Relaxed crystal structures

Zr5MoN6 (C2/m), relaxed in r2SCAN:
{"group": "C2/m", "cell": {"a": 5.568, "b": 9.664, "c": 5.543, "beta": 109.32}, "sites": [["Zr", "2a", 0, 0, 0], ["Zr", "4g", 0, 0.3408, 0], ["Zr", "4h", 0, 0.1658, 0.5], ["Mo", "2d", 0, 0.5, 0.5], ["N", "4i", 0.2447, 0, 0.7475], ["N", "8j", 0.2466, 0.1701, 0.2469]]}
